Relaxed structures: P4/mbm Ta3B2(110) on Fm-3m Ag(111)

3 cells of Ta3B2(110) on 12 of Ag(111), with [1-10] along [01-1]; the film is strained by +1.6% and −0.7% in the plane and −0.1% along its normal. The learned potential PET-MAD placed the film on the substrate, for up to three pairs of terminations. DFT then relaxed up to 6 Å on each side of the interface, with the rest of the substrate held and the rest of the film rigid, and the same atoms of each slab alone.

The interface (60 Ag, 36 B and 54 Ta atoms), relaxed in r2SCAN+rVV10:
150
Lattice="-4.3303 -7.5003 0 8.6606 -5.0002 0 0 0 38.4" pbc="T T F"
Ag 4.332 -10.835 7.396
Ag 0.001 -8.335 7.396
Ag 2.888 -8.335 7.396
Ag 5.775 -8.335 7.396
Ag -1.442 -5.835 7.396
Ag 1.445 -5.835 7.396
Ag 4.332 -5.835 7.396
Ag 7.218 -5.835 7.396
Ag 0.001 -3.334 7.396
Ag 2.888 -3.334 7.396
Ag 5.775 -3.334 7.396
Ag 1.445 -0.834 7.396
Ag 2.888 -10.004 9.755
Ag -1.442 -7.504 9.755
Ag 1.445 -7.504 9.755
Ag 4.331 -7.504 9.755
Ag -2.886 -5.004 9.755
Ag 0.001 -5.004 9.755
Ag 2.888 -5.004 9.755
Ag 5.775 -5.004 9.755
Ag -1.442 -2.504 9.755
Ag 1.445 -2.504 9.755
Ag 4.331 -2.504 9.755
Ag 0.001 -0.004 9.755
Ag 1.443 -9.167 12.105
Ag 4.33 -9.167 12.105
Ag -2.887 -6.667 12.105
Ag 0 -6.667 12.105
Ag 2.887 -6.667 12.105
Ag 5.774 -6.667 12.105
Ag -1.443 -4.167 12.105
Ag 1.443 -4.167 12.105
Ag 4.33 -4.167 12.105
Ag 7.217 -4.167 12.105
Ag 0 -1.667 12.105
Ag 2.887 -1.667 12.105
Ag -2.836 -8.258 14.408
Ag 7.306 -5.883 14.4
Ag 4.347 -5.829 14.434
Ag -0.038 -3.413 14.408
Ag 2.853 -3.314 14.412
Ag 5.777 -3.35 14.435
Ag 4.311 -10.773 14.463
Ag 0.018 -8.303 14.51
Ag 2.833 -8.303 14.476
Ag 5.714 -8.346 14.462
Ag 1.427 -5.864 14.51
Ag -1.491 -5.804 14.677
Ag 1.174 -2.339 16.618
Ag 6.021 -5.144 16.692
Ag 2.963 -4.939 16.735
Ag 4.309 -2.591 16.735
Ag 2.798 -9.921 16.822
Ag 4.221 -7.469 16.821
Ag -4.189 -7.284 16.773
Ag -1.556 -2.729 16.772
Ag -1.272 -7.582 16.979
Ag 0.164 -5.1 16.978
Ag 1.499 -7.529 17.443
Ag -2.861 -5.013 17.47
Ta 7.83 -6.185 19.03
Ta 4.897 -4.491 19.043
Ta 2.115 -2.885 19.04
Ta 3.183 -10.98 19.352
Ta 0.267 -9.277 19.396
Ta -2.661 -7.614 19.372
Ta 5.329 -7.263 19.351
Ta 2.396 -5.589 19.396
Ta -0.508 -3.885 19.373
Ta 2.788 -8.274 20.209
Ta -0.121 -6.594 20.191
Ta 5.662 -9.934 20.287
B 6.38 -5.347 20.712
B 3.503 -3.686 20.741
B 0.622 -2.023 20.711
B 3.734 -9.932 21.641
B 0.858 -8.256 21.624
B 4.697 -8.264 21.641
B -2.026 -6.605 21.64
B 1.808 -6.611 21.625
B -1.065 -4.94 21.64
Ta 4.267 -12.356 21.654
Ta 1.39 -10.684 21.657
Ta -1.507 -9.014 21.658
Ta 7.063 -7.514 21.654
Ta 4.176 -5.858 21.657
Ta 1.282 -4.184 21.658
B 6.386 -5.351 22.598
B 3.501 -3.685 22.604
B 0.613 -2.018 22.6
Ta 5.666 -9.935 23.221
Ta 2.778 -8.268 23.215
Ta -0.109 -6.601 23.21
Ta 3.14 -10.972 23.83
Ta 0.255 -9.305 23.826
Ta -2.632 -7.64 23.83
Ta 5.301 -7.23 23.83
Ta 2.415 -5.564 23.826
Ta -0.47 -3.897 23.83
Ta 7.83 -6.185 24.467
Ta 4.943 -4.518 24.467
Ta 2.057 -2.852 24.467
B 4.222 -9.101 25.067
B 1.335 -7.434 25.067
B -1.551 -5.768 25.067
Ta 4.897 -11.263 26.012
Ta 2.01 -9.596 26.012
Ta 6.431 -8.608 26.011
Ta -0.876 -7.929 26.012
Ta 3.544 -6.941 26.011
B 5.918 -6.16 26.011
Ta 0.658 -5.274 26.011
B 3.031 -4.494 26.011
B 6.857 -4.542 26.011
B 3.97 -2.875 26.011
B 0.144 -2.827 26.011
B 1.083 -1.208 26.011
B 4.222 -9.101 26.946
B 1.335 -7.434 26.946
B -1.552 -5.768 26.946
Ta 7.83 -6.185 27.547
Ta 4.943 -4.519 27.547
Ta 2.056 -2.852 27.547
Ta 3.132 -10.989 28.197
Ta 0.245 -9.322 28.197
Ta -2.642 -7.655 28.197
Ta 5.311 -7.216 28.198
Ta 2.424 -5.55 28.198
Ta -0.463 -3.883 28.198
Ta 5.666 -9.937 28.877
Ta 2.779 -8.27 28.877
Ta -0.108 -6.603 28.877
B 6.388 -5.354 29.312
B 3.501 -3.687 29.312
B 0.614 -2.02 29.312
B 3.765 -9.893 30.206
B 4.68 -8.31 30.209
B 0.879 -8.227 30.206
B -2.008 -6.56 30.206
B 1.793 -6.644 30.209
B -1.094 -4.977 30.209
Ta 4.249 -12.388 30.404
Ta 1.362 -10.721 30.404
Ta -1.525 -9.054 30.404
Ta 7.078 -7.488 30.402
Ta 4.191 -5.821 30.402
Ta 1.304 -4.154 30.402
B 6.388 -5.354 31.035
B 3.501 -3.687 31.035
B 0.615 -2.02 31.035

The strained slab of P4/mbm Ta3B2(110) alone (36 B and 54 Ta atoms), relaxed in r2SCAN+rVV10:
90
Lattice="-4.3303 -7.5003 0 8.6606 -5.0002 0 0 0 25.6" pbc="T T F"
Ta 7.831 -6.186 6.819
Ta 4.944 -4.519 6.819
Ta 2.058 -2.852 6.819
Ta 3.129 -10.997 7.162
Ta 0.242 -9.33 7.162
Ta -2.645 -7.664 7.162
Ta 5.317 -7.208 7.162
Ta 2.43 -5.541 7.162
Ta -0.457 -3.874 7.162
Ta 5.666 -9.936 7.978
Ta 2.779 -8.269 7.978
Ta -0.108 -6.602 7.978
B 6.388 -5.352 8.498
B 3.501 -3.685 8.498
B 0.614 -2.019 8.498
Ta 4.272 -12.35 9.425
Ta 1.385 -10.684 9.425
B 3.744 -9.932 9.394
Ta -1.502 -9.017 9.425
B 0.857 -8.265 9.394
B 4.702 -8.273 9.394
Ta 7.06 -7.521 9.425
B -2.03 -6.599 9.394
B 1.815 -6.606 9.394
Ta 4.173 -5.854 9.425
B -1.072 -4.939 9.394
Ta 1.286 -4.188 9.425
B 6.388 -5.352 10.381
B 3.501 -3.686 10.381
B 0.614 -2.019 10.381
Ta 5.666 -9.936 10.972
Ta 2.779 -8.269 10.972
Ta -0.108 -6.602 10.972
Ta 3.143 -10.971 11.6
Ta 0.257 -9.305 11.6
Ta -2.63 -7.638 11.6
Ta 5.302 -7.233 11.599
Ta 2.415 -5.567 11.599
Ta -0.472 -3.9 11.599
Ta 7.831 -6.186 12.234
Ta 4.944 -4.519 12.234
Ta 2.058 -2.852 12.234
B 4.223 -9.102 12.835
B 1.337 -7.435 12.835
B -1.55 -5.768 12.835
Ta 4.898 -11.264 13.779
Ta 2.011 -9.597 13.779
Ta 6.432 -8.609 13.778
Ta -0.875 -7.93 13.779
Ta 3.545 -6.942 13.778
B 5.919 -6.161 13.778
Ta 0.658 -5.275 13.778
B 3.032 -4.494 13.778
B 6.858 -4.542 13.778
B 3.971 -2.876 13.778
B 0.145 -2.828 13.778
B 1.084 -1.209 13.778
B 4.223 -9.102 14.713
B 1.336 -7.435 14.713
B -1.551 -5.769 14.713
Ta 7.831 -6.186 15.314
Ta 4.944 -4.519 15.314
Ta 2.057 -2.853 15.314
Ta 3.133 -10.99 15.964
Ta 0.246 -9.323 15.964
Ta -2.64 -7.656 15.964
Ta 5.312 -7.217 15.965
Ta 2.425 -5.55 15.965
Ta -0.462 -3.884 15.965
Ta 5.667 -9.938 16.644
Ta 2.78 -8.271 16.644
Ta -0.107 -6.604 16.644
B 6.388 -5.354 17.079
B 3.502 -3.688 17.079
B 0.615 -2.021 17.079
B 3.766 -9.894 17.973
B 4.681 -8.311 17.976
B 0.88 -8.227 17.973
B -2.007 -6.561 17.973
B 1.794 -6.645 17.976
B -1.093 -4.978 17.976
Ta 4.25 -12.388 18.171
Ta 1.363 -10.722 18.171
Ta -1.524 -9.055 18.171
Ta 7.079 -7.489 18.17
Ta 4.192 -5.822 18.17
Ta 1.305 -4.155 18.17
B 6.389 -5.355 18.802
B 3.502 -3.688 18.802
B 0.616 -2.021 18.802

The interface (60 Ag, 36 B and 54 Ta atoms), relaxed in r2SCAN+rVV10:
150
Lattice="-4.3303 -7.5003 0 8.6606 -5.0002 0 0 0 38.4" pbc="T T F"
Ag 4.332 -10.835 7.612
Ag 0.001 -8.335 7.612
Ag 2.888 -8.335 7.612
Ag 5.775 -8.335 7.612
Ag -1.442 -5.835 7.612
Ag 1.445 -5.835 7.612
Ag 4.332 -5.835 7.612
Ag 7.218 -5.835 7.612
Ag 0.001 -3.334 7.612
Ag 2.888 -3.334 7.612
Ag 5.775 -3.334 7.612
Ag 1.445 -0.834 7.612
Ag 2.888 -10.004 9.971
Ag -1.442 -7.504 9.971
Ag 1.445 -7.504 9.971
Ag 4.331 -7.504 9.971
Ag -2.886 -5.004 9.971
Ag 0.001 -5.004 9.971
Ag 2.888 -5.004 9.971
Ag 5.775 -5.004 9.971
Ag -1.442 -2.504 9.971
Ag 1.445 -2.504 9.971
Ag 4.331 -2.504 9.971
Ag 0.001 -0.004 9.971
Ag 1.443 -9.167 12.321
Ag 4.33 -9.167 12.321
Ag -2.887 -6.667 12.321
Ag 0 -6.667 12.321
Ag 2.887 -6.667 12.321
Ag 5.774 -6.667 12.321
Ag -1.443 -4.167 12.321
Ag 1.443 -4.167 12.321
Ag 4.33 -4.167 12.321
Ag 7.217 -4.167 12.321
Ag 0 -1.667 12.321
Ag 2.887 -1.667 12.321
Ag 5.754 -8.405 14.633
Ag -2.906 -8.182 14.628
Ag 1.436 -5.881 14.638
Ag 4.389 -5.899 14.639
Ag 2.937 -3.398 14.612
Ag 0.002 -3.286 14.558
Ag 2.78 -8.363 14.729
Ag -1.399 -5.825 14.714
Ag 7.232 -5.772 14.693
Ag 1.427 -10.819 14.803
Ag -0.093 -8.371 14.75
Ag 4.289 -10.784 14.858
Ag 1.559 -2.356 16.709
Ag 4.25 -7.712 16.928
Ag 7.106 -7.496 16.852
Ag 2.97 -5.131 16.865
Ag 0.176 -4.718 16.895
Ag 1.046 -7.404 17.106
Ag -2.632 -5.286 17.142
Ag 5.804 -4.949 17.117
Ag 4.283 -2.521 17.233
Ag 0.008 -0.081 17.224
Ag 2.873 -10.012 17.367
Ag -1.608 -7.77 18.075
B 4.847 -6.562 18.751
B 1.874 -4.957 18.78
B -0.945 -3.338 18.79
B 2.213 -11.121 19.545
Ta 5.503 -8.732 19.471
Ta 2.642 -7.077 19.459
B -2.716 -6.236 19.548
Ta 7.025 -6.154 19.489
Ta -0.29 -5.453 19.534
Ta 4.115 -4.47 19.486
Ta 1.216 -2.838 19.48
B 3.091 -9.599 19.617
B -0.647 -9.479 19.567
B 0.252 -7.95 19.553
B -3.593 -7.78 19.565
B 4.823 -6.603 20.49
B 1.924 -4.963 20.506
B -0.97 -3.294 20.515
Ta 4.098 -11.201 20.987
Ta 1.203 -9.529 20.992
Ta -1.681 -7.868 21.02
Ta 3.741 -8.474 21.64
Ta 0.858 -6.824 21.646
Ta -2.047 -5.149 21.649
Ta 5.894 -4.746 21.635
Ta 2.994 -3.08 21.634
Ta 0.127 -1.424 21.636
Ta 6.26 -7.446 22.289
Ta 3.373 -5.779 22.286
Ta 0.481 -4.123 22.289
B 2.651 -10.365 22.885
B -0.241 -8.701 22.882
B -3.123 -7.037 22.882
Ta 4.857 -9.876 23.828
Ta 1.97 -8.21 23.827
B 4.345 -7.429 23.83
Ta -0.916 -6.544 23.83
B 1.457 -5.766 23.832
B 5.287 -5.796 23.829
Ta 7.659 -5.022 23.825
B -1.431 -4.099 23.834
B 2.399 -4.134 23.83
Ta 4.772 -3.356 23.825
B -0.488 -2.467 23.831
Ta 1.883 -1.693 23.829
B 2.65 -10.367 24.774
B -0.237 -8.7 24.774
B -3.124 -7.033 24.774
Ta 6.257 -7.45 25.373
Ta 3.37 -5.784 25.373
Ta 0.483 -4.117 25.373
Ta 3.731 -8.494 26.007
Ta 0.844 -6.828 26.007
Ta -2.042 -5.161 26.007
Ta 5.898 -4.74 26.007
Ta 3.011 -3.073 26.007
Ta 0.124 -1.406 26.007
Ta 4.092 -11.2 26.616
Ta 1.205 -9.533 26.616
Ta -1.682 -7.867 26.616
B 4.815 -6.617 27.234
B 1.928 -4.95 27.234
B -0.959 -3.283 27.234
B 2.172 -11.192 28.196
B -0.715 -9.525 28.196
B 3.126 -9.542 28.195
Ta 5.489 -8.784 28.183
B -3.602 -7.859 28.196
B 0.239 -7.876 28.195
Ta 2.602 -7.118 28.183
B -2.648 -6.209 28.195
Ta 7.028 -6.117 28.181
Ta -0.285 -5.451 28.183
Ta 4.141 -4.45 28.181
Ta 1.254 -2.783 28.181
B 4.815 -6.617 29.12
B 1.928 -4.95 29.12
B -0.959 -3.283 29.12
Ta 4.093 -11.2 29.611
Ta 1.206 -9.533 29.611
Ta -1.681 -7.867 29.611
Ta 3.73 -8.496 30.444
Ta 0.844 -6.829 30.444
Ta -2.043 -5.162 30.444
Ta 5.9 -4.734 30.445
Ta 3.014 -3.067 30.445
Ta 0.127 -1.4 30.445
Ta 6.26 -7.448 30.809
Ta 3.373 -5.781 30.809
Ta 0.486 -4.114 30.809

The strained slab of P4/mbm Ta3B2(110) alone (36 B and 54 Ta atoms), relaxed in r2SCAN+rVV10:
90
Lattice="-4.3303 -7.5003 0 8.6606 -5.0002 0 0 0 25.6" pbc="T T F"
B 4.815 -6.614 6.765
B 1.928 -4.948 6.765
B -0.959 -3.281 6.765
Ta 5.518 -8.73 7.453
Ta 2.631 -7.064 7.453
Ta 6.999 -6.165 7.453
Ta -0.256 -5.397 7.453
Ta 4.112 -4.498 7.452
Ta 1.225 -2.831 7.452
B 2.209 -11.129 7.625
B 3.091 -9.6 7.624
B -0.678 -9.462 7.625
B 0.204 -7.933 7.624
B -3.565 -7.796 7.624
B -2.682 -6.267 7.624
B 4.815 -6.614 8.522
B 1.928 -4.947 8.522
B -0.959 -3.281 8.522
Ta 4.093 -11.198 8.945
Ta 1.207 -9.531 8.946
Ta -1.68 -7.865 8.946
Ta 3.739 -8.479 9.627
Ta 0.852 -6.812 9.627
Ta -2.035 -5.145 9.627
Ta 5.891 -4.75 9.627
Ta 3.004 -3.083 9.627
Ta 0.118 -1.417 9.627
Ta 6.258 -7.448 10.286
Ta 3.371 -5.781 10.285
Ta 0.485 -4.114 10.286
B 2.65 -10.364 10.89
B -0.237 -8.698 10.89
B -3.124 -7.031 10.89
Ta 4.858 -9.874 11.81
Ta 1.971 -8.207 11.81
B 4.341 -7.434 11.82
Ta -0.916 -6.54 11.81
B 1.455 -5.768 11.82
B 5.288 -5.794 11.82
Ta 7.659 -5.022 11.81
B -1.432 -4.101 11.82
B 2.401 -4.128 11.82
Ta 4.772 -3.355 11.81
B -0.486 -2.461 11.82
Ta 1.885 -1.688 11.81
B 2.651 -10.364 12.763
B -0.236 -8.697 12.763
B -3.123 -7.031 12.763
Ta 6.258 -7.448 13.362
Ta 3.371 -5.781 13.362
Ta 0.484 -4.114 13.362
Ta 3.732 -8.492 13.997
Ta 0.845 -6.825 13.997
Ta -2.042 -5.158 13.997
Ta 5.899 -4.737 13.997
Ta 3.012 -3.07 13.997
Ta 0.125 -1.404 13.997
Ta 4.093 -11.197 14.606
Ta 1.206 -9.531 14.606
Ta -1.681 -7.864 14.606
B 4.815 -6.614 15.224
B 1.929 -4.947 15.224
B -0.958 -3.281 15.224
B 2.173 -11.19 16.186
B -0.714 -9.523 16.186
B 3.126 -9.54 16.185
Ta 5.49 -8.782 16.173
B -3.601 -7.856 16.186
B 0.239 -7.873 16.185
Ta 2.603 -7.115 16.173
B -2.647 -6.206 16.185
Ta 7.028 -6.114 16.171
Ta -0.284 -5.448 16.173
Ta 4.142 -4.447 16.171
Ta 1.255 -2.78 16.171
B 4.816 -6.614 17.11
B 1.929 -4.947 17.11
B -0.958 -3.28 17.11
Ta 4.093 -11.197 17.601
Ta 1.206 -9.531 17.601
Ta -1.68 -7.864 17.601
Ta 3.731 -8.493 18.434
Ta 0.844 -6.827 18.434
Ta -2.043 -5.16 18.434
Ta 5.901 -4.731 18.434
Ta 3.014 -3.064 18.434
Ta 0.127 -1.397 18.434
Ta 6.261 -7.445 18.799
Ta 3.374 -5.779 18.799
Ta 0.487 -4.112 18.799

The interface (60 Ag, 36 B and 54 Ta atoms), relaxed in r2SCAN+rVV10:
150
Lattice="-4.3303 -7.5003 0 8.6606 -5.0002 0 0 0 38.4" pbc="T T F"
Ag 4.332 -10.835 7.122
Ag 0.001 -8.335 7.122
Ag 2.888 -8.335 7.122
Ag 5.775 -8.335 7.122
Ag -1.442 -5.835 7.122
Ag 1.445 -5.835 7.122
Ag 4.332 -5.835 7.122
Ag 7.218 -5.835 7.122
Ag 0.001 -3.334 7.122
Ag 2.888 -3.334 7.122
Ag 5.775 -3.334 7.122
Ag 1.445 -0.834 7.122
Ag 2.888 -10.004 9.482
Ag -1.442 -7.504 9.482
Ag 1.445 -7.504 9.482
Ag 4.331 -7.504 9.482
Ag -2.886 -5.004 9.482
Ag 0.001 -5.004 9.482
Ag 2.888 -5.004 9.482
Ag 5.775 -5.004 9.482
Ag -1.442 -2.504 9.482
Ag 1.445 -2.504 9.482
Ag 4.331 -2.504 9.482
Ag 0.001 -0.004 9.482
Ag 1.443 -9.167 11.831
Ag 4.33 -9.167 11.831
Ag -2.887 -6.667 11.831
Ag 0 -6.667 11.831
Ag 2.887 -6.667 11.831
Ag 5.774 -6.667 11.831
Ag -1.443 -4.167 11.831
Ag 1.443 -4.167 11.831
Ag 4.33 -4.167 11.831
Ag 7.217 -4.167 11.831
Ag 0 -1.667 11.831
Ag 2.887 -1.667 11.831
Ag 4.48 -10.93 14.127
Ag 5.686 -8.278 14.145
Ag 7.159 -5.884 14.141
Ag -1.357 -5.691 14.1
Ag 5.809 -3.399 14.121
Ag 1.387 -0.977 14.116
Ag -0.055 -8.274 14.206
Ag 1.433 -5.726 14.175
Ag 2.898 -3.357 14.23
Ag 2.862 -8.386 14.257
Ag 4.237 -5.863 14.275
Ag -0.06 -3.298 14.824
Ag 3.165 -10.338 16.344
Ag -2.044 -7.074 16.262
Ag 0.252 -10.003 16.399
Ag 1.45 -7.248 16.428
Ag -2.211 -4.322 16.512
Ag 5.686 -5.253 16.598
Ag -0.252 -0.583 16.565
Ag 1.833 -2.44 16.76
Ag 3.005 -4.969 16.946
Ag 4.271 -7.589 17.598
Ag 0.338 -4.697 17.761
Ag 7.093 -7.325 18.255
Ta 5.039 -10.88 18.398
Ta 1.989 -9.154 18.44
Ta -0.577 -7.658 18.404
Ta 6.845 -4.41 19.073
Ta 3.872 -2.843 19.137
Ta 1.085 -1.092 19.117
B 6.061 -9.111 19.75
B 3.157 -7.458 19.783
B 0.257 -5.814 19.784
B 4.405 -11.964 20.508
B 1.495 -10.324 20.523
B -1.367 -8.65 20.543
Ta 5.361 -6.902 20.507
B 7.811 -6.066 20.536
Ta 2.502 -5.276 20.474
B 4.918 -4.433 20.543
Ta -0.362 -3.598 20.519
Ta 3.871 -9.551 20.561
Ta 0.98 -7.904 20.616
Ta -1.9 -6.228 20.565
B 2.022 -2.742 20.571
B 6.108 -9.016 21.534
B 0.325 -5.697 21.55
B 3.213 -7.367 21.56
Ta 6.817 -4.452 22.092
Ta 3.93 -2.796 22.117
Ta 1.045 -1.119 22.105
Ta 5.013 -10.911 22.731
Ta 2.131 -9.256 22.746
Ta -0.768 -7.58 22.748
Ta 7.178 -7.157 22.682
Ta 4.291 -5.495 22.693
Ta 1.41 -3.831 22.691
Ta 4.658 -8.196 23.371
Ta 1.775 -6.53 23.376
Ta -1.117 -4.862 23.368
B 8.257 -5.292 23.96
B 5.373 -3.631 23.962
B 2.482 -1.962 23.965
Ta 3.256 -10.625 24.904
B 5.63 -9.844 24.904
Ta 0.369 -8.958 24.904
B 2.743 -8.178 24.904
B 6.569 -8.225 24.904
Ta -2.518 -7.292 24.904
B 3.682 -6.559 24.904
B -0.144 -6.511 24.904
Ta 6.053 -5.78 24.905
B 0.795 -4.892 24.904
Ta 3.166 -4.113 24.905
Ta 0.279 -2.446 24.905
B 8.264 -5.285 25.85
B 5.378 -3.619 25.85
B 2.491 -1.952 25.85
Ta 4.66 -8.193 26.438
Ta 1.773 -6.526 26.438
Ta -1.114 -4.86 26.438
Ta 5.013 -10.916 27.057
Ta 2.126 -9.249 27.057
Ta -0.761 -7.583 27.057
Ta 7.182 -7.16 27.124
Ta 4.295 -5.494 27.124
Ta 1.408 -3.827 27.124
Ta 6.821 -4.449 27.707
Ta 3.934 -2.783 27.707
Ta 1.048 -1.116 27.707
B 6.109 -9.016 28.245
B 3.222 -7.35 28.245
B 0.336 -5.683 28.245
Ta 3.872 -9.561 29.209
Ta 0.985 -7.894 29.209
Ta -1.902 -6.227 29.209
B 7.796 -6.093 29.239
B 4.909 -4.427 29.239
B 2.022 -2.76 29.239
B 4.407 -11.966 29.252
B 1.52 -10.299 29.252
B -1.367 -8.632 29.252
Ta 5.382 -6.943 29.325
Ta 2.495 -5.276 29.325
Ta -0.392 -3.609 29.325
B 6.047 -9.123 30.002
B 3.16 -7.456 30.002
B 0.273 -5.789 30.002
Ta 6.858 -4.391 30.642
Ta 3.971 -2.724 30.642
Ta 1.084 -1.057 30.642
Ta 5.048 -10.863 31.318
Ta 2.161 -9.196 31.318
Ta -0.726 -7.529 31.318

The strained slab of P4/mbm Ta3B2(110) alone (36 B and 54 Ta atoms), relaxed in r2SCAN+rVV10:
90
Lattice="-4.3303 -7.5003 0 8.6606 -5.0002 0 0 0 25.92" pbc="T T F"
Ta 5.008 -10.937 6.488
Ta 2.121 -9.27 6.488
Ta -0.766 -7.603 6.488
Ta 6.877 -4.367 7.181
Ta 3.99 -2.7 7.181
Ta 1.103 -1.033 7.181
B 6.049 -9.134 7.877
B 3.162 -7.467 7.877
B 0.275 -5.801 7.877
B 4.41 -11.973 8.598
B 1.523 -10.306 8.598
Ta 3.875 -9.566 8.638
B -1.364 -8.639 8.598
Ta 0.988 -7.899 8.638
Ta 5.379 -6.961 8.553
Ta -1.899 -6.233 8.638
B 7.808 -6.087 8.563
Ta 2.492 -5.294 8.553
B 4.921 -4.42 8.563
Ta -0.395 -3.627 8.553
B 2.034 -2.753 8.563
B 6.096 -9.052 9.636
B 3.209 -7.385 9.636
B 0.323 -5.718 9.636
Ta 6.821 -4.464 10.16
Ta 3.934 -2.797 10.16
Ta 1.047 -1.13 10.16
Ta 7.184 -7.168 10.729
Ta 4.297 -5.501 10.729
Ta 1.41 -3.834 10.729
Ta 5.014 -10.927 10.8
Ta 2.127 -9.26 10.8
Ta -0.76 -7.593 10.8
Ta 4.663 -8.201 11.432
Ta 1.776 -6.535 11.432
Ta -1.111 -4.868 11.432
B 8.259 -5.306 12.016
B 5.372 -3.64 12.016
B 2.485 -1.973 12.016
Ta 3.259 -10.634 12.959
B 5.632 -9.853 12.958
Ta 0.372 -8.967 12.959
B 2.745 -8.186 12.958
B 6.571 -8.234 12.959
Ta -2.515 -7.3 12.959
B 3.684 -6.567 12.959
B -0.141 -6.519 12.958
Ta 6.055 -5.788 12.959
B 0.798 -4.901 12.959
Ta 3.168 -4.122 12.959
Ta 0.281 -2.455 12.959
B 8.267 -5.294 13.904
B 5.38 -3.627 13.904
B 2.493 -1.961 13.904
Ta 4.662 -8.202 14.492
Ta 1.775 -6.535 14.492
Ta -1.112 -4.868 14.492
Ta 5.015 -10.925 15.112
Ta 2.129 -9.258 15.112
Ta -0.758 -7.592 15.112
Ta 7.184 -7.169 15.178
Ta 4.297 -5.503 15.178
Ta 1.41 -3.836 15.178
Ta 6.824 -4.458 15.761
Ta 3.937 -2.791 15.761
Ta 1.05 -1.125 15.761
B 6.112 -9.025 16.3
B 3.225 -7.358 16.3
B 0.338 -5.692 16.3
B 4.41 -11.975 17.306
B 1.523 -10.308 17.306
Ta 3.874 -9.57 17.264
B -1.364 -8.641 17.306
Ta 0.987 -7.903 17.264
Ta -1.9 -6.236 17.264
B 7.798 -6.102 17.294
B 4.912 -4.436 17.294
B 2.025 -2.769 17.294
Ta 5.384 -6.952 17.38
Ta 2.497 -5.285 17.38
Ta -0.389 -3.618 17.38
B 6.05 -9.132 18.056
B 3.163 -7.465 18.056
B 0.276 -5.798 18.056
Ta 6.86 -4.399 18.697
Ta 3.973 -2.733 18.697
Ta 1.087 -1.066 18.697
Ta 5.05 -10.872 19.372
Ta 2.163 -9.205 19.372
Ta -0.724 -7.538 19.372
